Relaxed surfaces of NbSc4S8 (R-3m)

Miller indices refer to the conventional cell with roughly a = 7.3 Å, c = 17.8 Å. A slab's termination, or an adsorbate's site, needn't be the most stable one. Unless it was free, the lattice is the bulk crystal's, which may come from another functional.

A (10-11) slab (4 Nb, 32 S and 16 Sc atoms), relaxed in r2SCAN with the first 18 atoms held:
52
Lattice="7.2004 0 0 0 12.6462 0 0 0 26.7055" pbc="T T F"
Sc 0 0.087 11.835
Sc 1.8 3.248 11.835
Sc 5.4 3.248 11.835
Sc 3.6 6.41 11.835
Sc 1.8 9.571 11.835
Sc 5.4 9.571 11.835
S 1.856 1.149 13.339
S 5.344 1.149 13.339
S 0 4.216 13.272
S 1.744 7.472 13.339
S 5.456 7.472 13.339
S 3.6 10.539 13.272
S 3.6 4.291 13.366
S 0 10.614 13.366
Sc 0 2.223 14.779
Nb 3.6 2.223 14.779
Nb 0 8.546 14.779
Sc 3.6 8.546 14.779
S 1.672 3.837 7.364
S 5.528 3.837 7.364
S 1.928 10.16 7.364
S 5.272 10.16 7.364
Nb 0 4.116 8.874
Sc 3.6 4.195 8.945
Nb 3.6 10.439 8.874
Sc 0 10.518 8.945
S 0 2.183 10.23
S 3.6 8.506 10.23
S 3.6 2.251 10.339
S 1.776 5.375 10.338
S 5.424 5.375 10.338
S 0 8.574 10.339
S 1.824 11.698 10.338
S 5.376 11.698 10.338
S 3.6 0.218 16.1
S 0 6.541 16.1
S 1.862 3.288 16.317
S 5.338 3.288 16.317
S 1.738 9.611 16.317
S 5.462 9.611 16.317
S 0 0.135 16.472
S 3.6 6.458 16.472
Sc 0 4.382 17.627
Sc 3.6 10.705 17.627
Sc 1.763 1.215 17.754
Sc 5.437 1.215 17.754
Sc 1.837 7.538 17.754
Sc 5.364 7.538 17.754
S 0 2.401 19.144
S 3.6 8.724 19.144
S 3.6 0.074 19.184
S 0 6.397 19.184

A (10-11) slab (4 Nb, 32 S and 16 Sc atoms), relaxed in r2SCAN with the first 26 atoms held:
52
Lattice="7.2004 0 0 0 12.6462 0 0 0 25.2653" pbc="T T F"
Sc 0 0.087 10.395
Sc 1.8 3.248 10.395
Sc 5.4 3.248 10.395
Sc 3.6 6.41 10.395
Sc 1.8 9.571 10.395
Sc 5.4 9.571 10.395
S 0 4.216 11.832
S 3.6 10.539 11.832
S 1.856 1.149 11.899
S 5.344 1.149 11.899
S 3.6 4.291 11.926
S 1.744 7.472 11.899
S 5.456 7.472 11.899
S 0 10.614 11.926
Sc 0 2.223 13.339
Nb 3.6 2.223 13.339
Nb 0 8.546 13.339
Sc 3.6 8.546 13.339
S 0 0.231 14.847
S 3.6 0.156 14.752
S 1.856 3.298 14.779
S 5.344 3.298 14.779
S 0 6.479 14.752
S 3.6 6.554 14.847
S 1.744 9.621 14.779
S 5.456 9.621 14.779
Sc 3.6 4.243 7.576
Sc 0 10.566 7.576
Nb 0 4.239 7.782
Nb 3.6 10.562 7.782
S 0 2.137 8.801
S 3.6 2.254 8.793
S 1.834 5.402 8.811
S 5.366 5.402 8.811
S 3.6 8.461 8.801
S 0 8.578 8.793
S 1.766 11.725 8.811
S 5.434 11.725 8.811
Sc 1.712 1.195 16.225
Sc 5.488 1.195 16.225
Sc 0 4.337 16.206
Sc 1.888 7.518 16.225
Sc 5.313 7.518 16.225
Sc 3.6 10.66 16.206
S 0 2.338 17.67
S 3.6 8.661 17.67
S 1.63 5.59 17.882
S 5.57 5.59 17.882
S 1.97 11.913 17.882
S 5.23 11.913 17.882
S 3.6 0.445 18.424
S 0 6.768 18.424

A (0001) slab (4 Nb, 32 S and 16 Sc atoms), relaxed in r2SCAN:
52
Lattice="7.2004 0 0 0 12.4714 0 0 0 26.8433" pbc="T T F"
Sc 0 8.307 7.899
S 0 4.193 8.949
S 3.6 4.343 8.933
S 1.853 7.25 8.911
S 5.347 7.25 8.911
S 0 10.435 8.901
S 1.681 0.94 8.969
S 5.519 0.94 8.969
S 3.6 10.364 8.993
Sc 1.824 3.123 10.308
Sc 5.377 3.123 10.308
Sc 3.6 0.009 10.383
Nb 0 0.159 10.425
Nb 3.6 6.14 10.498
Sc 0 6.194 10.455
Sc 1.829 9.381 10.485
Sc 5.371 9.381 10.485
S 3.6 2.104 11.731
S 0 8.296 11.797
S 0 2.06 11.885
S 1.847 5.185 11.922
S 5.354 5.185 11.922
S 3.6 8.259 11.928
S 1.771 11.466 11.918
S 5.429 11.466 11.918
Sc 0 4.158 13.422
Sc 3.6 10.393 13.422
S 3.6 0.055 14.916
S 1.846 3.129 14.922
S 5.354 3.129 14.922
S 1.771 9.319 14.927
S 5.429 9.319 14.927
S 0 0.018 15.047
S 0 6.255 14.96
S 3.6 6.21 15.114
Nb 3.6 2.174 16.345
Sc 0 2.12 16.389
Nb 0 8.155 16.421
Sc 1.829 11.405 16.36
Sc 5.371 11.405 16.36
Sc 1.824 5.192 16.537
Sc 5.377 5.192 16.537
Sc 3.6 8.305 16.462
S 1.853 1.064 17.933
S 5.347 1.064 17.933
S 3.6 3.971 17.91
S 0 4.121 17.895
S 1.681 7.374 17.877
S 5.519 7.374 17.877
S 0 10.351 17.944
S 3.6 10.421 17.852
Sc 0 0.007 18.946

A (01-15) slab (8 Nb, 64 S and 32 Sc atoms), relaxed in r2SCAN:
104
Lattice="7.2004 0 0 0 23.9727 0 0 0 28.9036" pbc="T T F"
S 1.972 17.464 7.44
S 5.228 17.464 7.44
Sc 0 16.163 8.359
Nb 3.6 16.097 8.593
S 1.819 14.389 8.724
S 5.381 14.389 8.724
S 0 8.24 8.888
S 3.6 20.55 8.927
S 0 20.702 9.006
S 3.6 8.594 9.084
S 3.6 5.203 9.277
Sc 1.772 18.994 9.565
Sc 5.428 18.994 9.565
Sc 1.792 6.765 9.799
Sc 5.408 6.765 9.799
Sc 0 12.994 9.852
Sc 3.6 0.917 10.167
S 1.823 11.218 10.428
S 5.378 11.218 10.428
S 0 17.389 10.406
S 1.765 23.367 10.473
S 5.435 23.367 10.473
S 3.6 17.235 10.569
S 0 5.266 10.723
Nb 3.6 9.5 11.171
Sc 0 9.596 11.178
Sc 3.6 21.639 11.23
Nb 0 21.625 11.254
S 1.77 20.007 11.973
S 5.43 20.007 11.973
S 1.868 7.972 12.052
S 5.332 7.972 12.052
S 3.6 13.921 12.122
S 0 14.034 12.059
S 3.6 2.111 12.202
S 0 1.965 12.256
Sc 1.817 12.298 12.815
Sc 5.384 12.298 12.815
Sc 1.78 0.36 12.95
Sc 5.421 0.36 12.95
Sc 0 6.326 12.931
Sc 3.6 18.438 12.958
S 0 10.674 13.426
S 3.6 10.643 13.549
S 3.6 22.705 13.494
S 1.764 16.716 13.612
S 5.437 16.716 13.612
S 0 22.6 13.61
S 1.858 4.684 13.779
S 5.342 4.684 13.779
Sc 3.6 15.044 14.357
Nb 0 15.077 14.367
Nb 3.6 3.032 14.537
Sc 0 3.065 14.547
S 1.742 13.425 15.125
S 5.458 13.425 15.125
S 1.836 1.393 15.292
S 5.364 1.393 15.292
S 3.6 19.481 15.294
S 0 7.466 15.355
S 0 19.377 15.41
S 3.6 7.434 15.478
Sc 0 23.644 15.946
Sc 3.6 11.782 15.973
Sc 1.82 17.748 15.954
Sc 5.38 17.748 15.954
Sc 1.784 5.811 16.089
Sc 5.417 5.811 16.089
S 3.6 16.144 16.648
S 0 15.998 16.702
S 3.6 4.074 16.845
S 0 4.188 16.782
S 1.732 10.137 16.852
S 5.468 10.137 16.852
S 1.83 22.075 16.931
S 5.371 22.075 16.931
Sc 3.6 8.513 17.726
Nb 0 8.608 17.732
Sc 0 20.443 17.674
Nb 3.6 20.456 17.65
S 3.6 12.842 18.181
S 0 0.874 18.335
S 1.835 18.715 18.431
S 5.365 18.715 18.431
S 3.6 0.72 18.498
S 1.778 6.89 18.476
S 5.423 6.89 18.476
Sc 0 17.192 18.737
Sc 3.6 5.114 19.052
Sc 1.808 11.344 19.105
Sc 5.392 11.344 19.105
Sc 1.828 23.088 19.339
Sc 5.373 23.088 19.339
S 0 12.906 19.627
S 0 9.514 19.82
S 3.6 21.38 19.898
S 3.6 9.869 20.016
S 0 21.532 19.977
S 1.781 3.72 20.181
S 5.42 3.72 20.181
Nb 0 2.012 20.311
Sc 3.6 1.946 20.545
S 1.628 0.645 21.465
S 5.573 0.645 21.465

A (01-12) slab (6 Nb, 48 S and 24 Sc atoms), relaxed in r2SCAN with the first 26 atoms held:
78
Lattice="7.2004 0 0 0 14.5523 0 0 0 27.779" pbc="T T F"
S 1.744 1.646 12.568
S 5.456 1.646 12.568
Sc 3.6 3.487 12.591
S 1.744 5.329 12.615
S 5.456 5.329 12.615
Nb 0 7.125 12.591
Sc 3.6 7.125 12.591
S 1.744 8.922 12.568
S 5.456 8.922 12.568
Sc 3.6 10.763 12.591
S 1.744 12.605 12.615
S 5.456 12.605 12.615
Nb 0 14.402 12.591
Sc 3.6 14.402 12.591
S 0 7.055 15.095
S 3.6 7.175 15.089
S 0 14.331 15.095
S 3.6 14.451 15.089
Sc 1.8 1.631 15.15
Sc 5.4 1.631 15.15
S 0 3.362 15.211
S 3.6 3.482 15.206
Sc 1.8 8.907 15.15
Sc 5.4 8.907 15.15
S 0 10.638 15.211
S 3.6 10.759 15.206
S 1.815 1.834 7.16
S 5.385 1.834 7.16
S 1.815 9.11 7.16
S 5.385 9.11 7.16
S 1.817 5.336 7.375
S 5.383 5.336 7.375
S 1.817 12.612 7.375
S 5.383 12.612 7.375
Sc 0 0.039 7.612
Sc 0 3.554 7.631
Sc 0 7.315 7.612
Sc 0 10.83 7.631
Nb 3.6 3.472 7.654
Nb 3.6 10.749 7.654
S 3.6 3.461 10
S 0 3.605 10.003
Sc 1.815 5.38 10.024
Sc 5.386 5.38 10.024
S 3.6 7.082 10.046
S 3.6 10.737 9.999
S 0 10.881 10.003
Sc 1.815 12.657 10.024
Sc 5.386 12.657 10.024
S 3.6 14.358 10.046
S 0 7.22 10.06
S 0 14.496 10.06
S 1.842 1.605 17.721
S 5.358 1.605 17.721
S 1.842 8.881 17.721
S 5.358 8.881 17.721
Sc 0 3.374 17.752
S 1.871 5.188 17.762
S 5.329 5.188 17.762
Sc 0 7.03 17.801
Sc 0 10.65 17.752
S 1.871 12.464 17.762
S 5.329 12.464 17.762
Sc 0 14.306 17.801
Nb 3.6 3.419 17.876
Nb 3.6 10.695 17.876
S 3.6 3.219 20.115
S 3.6 10.495 20.115
S 0 6.956 20.215
S 0 14.232 20.215
Sc 1.778 5.17 20.333
Sc 5.423 5.17 20.333
Sc 1.778 12.447 20.333
Sc 5.423 12.447 20.333
S 0 3.438 20.385
S 0 10.714 20.385
S 3.6 6.168 21.54
S 3.6 13.444 21.54
